Relaxed structures from a DFT study of the aqueous cleavage of the Si-N bond of Si(CH2SiH3)(OH)2-NHSiH3 (a cluster model of SiCN) by HF with H3O⁺; 3 further explicit waters, its parts already together

They can include metastable forms and fragments. Learned potentials proposed many of the starting structures.

The reactants' complex (1 C, 1 F, 21 H, 1 N, 6 O and 3 Si atoms, charge +1, singlet), relaxed in B3LYP-D4 in a continuum of water:
33
pbc="F F F"
O -0.301 0.151 1.056
Si 0.848 0.623 -0.003
O 1.552 -0.565 -0.842
C 2.098 1.679 0.814
Si 3.162 0.862 2.136
N -0.096 1.619 -1.246
Si -1.265 2.911 -0.667
F 0.126 -2.381 -1.964
O -1.067 -3.128 -0.011
O -2.533 -0.946 0
O 0.411 -2.459 2.019
O -1.579 -0.422 -2.486
H -1.167 -0.223 0.74
H 1.028 -1.288 -1.299
H 2.774 2.078 0.037
H 1.59 2.542 1.278
H 3.948 -0.257 1.558
H 4.101 1.859 2.707
H 2.312 0.328 3.23
H -0.642 0.929 -1.832
H -1.562 3.746 -1.845
H -0.568 3.658 0.396
H -2.446 2.185 -0.172
H -0.511 -2.854 -0.887
H -0.469 -2.965 0.797
H 0.577 2.036 -1.908
H -1.773 -2.415 0.054
H -2.459 -0.689 -0.951
H -3.446 -0.778 0.279
H 0.215 -1.5 1.983
H 0.088 -2.758 2.884
H -1.967 -0.367 -3.373
H -0.98 -1.212 -2.481

The products' complex (1 C, 1 F, 21 H, 1 N, 6 O and 3 Si atoms, charge +1, singlet), relaxed in B3LYP-D4 in a continuum of water:
33
pbc="F F F"
O -0.936 -0.738 0.819
Si -1.179 -1.81 -0.389
O -0.451 -1.367 -1.775
C -0.609 -3.479 0.123
Si 1.23 -3.653 0.466
N 1.392 0.931 0.458
Si 3.144 0.475 0.623
F -2.781 -1.842 -0.67
O -2.179 2.538 -1.634
O -2.117 1.638 0.953
O 0.189 1.228 -2.099
O 0.121 3.014 1.871
H -1.448 0.12 0.868
H -0.236 -0.413 -1.954
H -0.875 -4.203 -0.668
H -1.162 -3.774 1.031
H 1.685 -2.627 1.441
H 1.529 -4.995 1.029
H 2.015 -3.482 -0.783
H 0.739 0.174 0.747
H 3.356 -0.671 -0.279
H 3.915 1.665 0.216
H 3.348 0.127 2.041
H 1.109 1.148 -0.525
H 1.101 1.761 1.032
H -2.193 3.504 -1.729
H -2.911 2.219 -2.188
H -2.987 1.688 1.377
H -2.239 1.987 0.036
H 0.61 1.5 -2.928
H -0.634 1.767 -2.015
H 0.202 2.971 2.836
H -0.749 2.597 1.666

An intermediate (1 C, 1 F, 21 H, 1 N, 6 O and 3 Si atoms, charge +1, singlet), relaxed in B3LYP-D4 in a continuum of water:
33
pbc="F F F"
O -1.379 -1.871 0.19
Si 0.081 -1.247 0.74
O 1.2 -0.732 -0.439
C 0.404 -0.828 2.528
Si 2.098 -0.095 2.861
N -0.813 0.558 0.415
Si -2.507 0.764 1.006
F 0.811 -2.785 0.826
O -2.083 -1.227 -2.432
O 0.182 2.292 -2.581
O 2.13 1.929 -0.742
O 0.217 -0.225 -2.874
H -1.441 -2.838 0.236
H 1.937 -1.354 -0.554
H 0.335 -1.757 3.117
H -0.338 -0.127 2.944
H 3.175 -0.969 2.328
H 2.225 1.239 2.219
H 2.318 0.075 4.321
H -0.801 0.75 -0.595
H -2.674 -0.018 2.245
H -2.706 2.205 1.282
H -3.412 0.311 -0.065
H -0.737 -0.618 -2.785
H 0.497 2.81 -3.338
H -2.278 -2.023 -2.95
H -1.945 -1.537 -1.505
H 0.907 2.331 -1.901
H 0.675 -0.47 -2.015
H 2.082 2.364 0.123
H 1.891 0.994 -0.564
H 0.156 0.813 -2.849
H -0.206 1.287 0.808
